Relaxed structures from a DFT study of gaseous TiF4(CO); name: carbonyltetrafluorotitanium

They can include metastable forms and fragments. An ion may have rearranged or come apart. Learned potentials proposed many of the starting structures.

The neutral form of TiF4(CO) (1 C, 4 F, 1 O and 1 Ti atoms, singlet), relaxed in ωB97X-D3(BJ):
7
pbc="F F F"
Ti -0.084 0.43 -0.76
F -1.143 -0.958 -0.932
F 1.624 0.036 -0.712
F -0.272 1.279 -2.27
F -0.597 1.599 0.443
C 0.189 -0.918 1.629
O 0.283 -1.467 2.602

The cation of TiF4(CO) (1 C, 4 F, 1 O and 1 Ti atoms, charge +1, doublet), relaxed in ωB97X-D3(BJ):
7
pbc="F F F"
Ti 0.003 -1.133 0.363
F -1.507 -1.92 0.35
F 1.223 -2.029 -0.416
F -0.181 0.591 -0.621
F 0.463 -0.632 1.928
C 0.069 2.164 -0.411
O -0.07 2.959 -1.193

The anion of TiF4(CO) (1 C, 4 F, 1 O and 1 Ti atoms, charge -1, doublet), relaxed in ωB97X-D3(BJ):
7
pbc="F F F"
Ti -0.083 0.422 -0.767
F -1.334 -0.962 -0.914
F 1.778 0.315 -0.611
F -0.236 1.19 -2.464
F -0.674 1.54 0.635
C 0.248 -1.008 1.553
O 0.302 -1.498 2.568

The neutral form of TiF3(CO) (1 C, 3 F, 1 O and 1 Ti atoms, doublet), relaxed in ωB97X-D3(BJ):
6
pbc="F F F"
Ti -0.491 -0.565 0.306
F -0.696 -1.775 -1.033
F -1.905 0.532 0.439
F 0.665 -1.098 1.569
C 0.871 1.059 -0.439
O 1.555 1.848 -0.842

The cation of TiF3(CO) (1 C, 3 F, 1 O and 1 Ti atoms, charge +1, singlet), relaxed in ωB97X-D3(BJ):
6
pbc="F F F"
Ti -0.478 -0.488 0.334
F -0.757 -1.666 -0.863
F -1.829 0.469 0.731
F 0.438 -1.023 1.665
C 0.964 0.998 -0.691
O 1.662 1.711 -1.176

The anion of TiF3(CO) (1 C, 3 F, 1 O and 1 Ti atoms, charge -1, triplet), relaxed in ωB97X-D3(BJ):
6
pbc="F F F"
Ti -0.194 -0.012 -0.537
F -1.518 -1.332 -0.614
F -0.896 1.678 -0.928
F 1.249 -0.429 -1.655
C 0.481 0.035 1.317
O 0.879 0.06 2.418
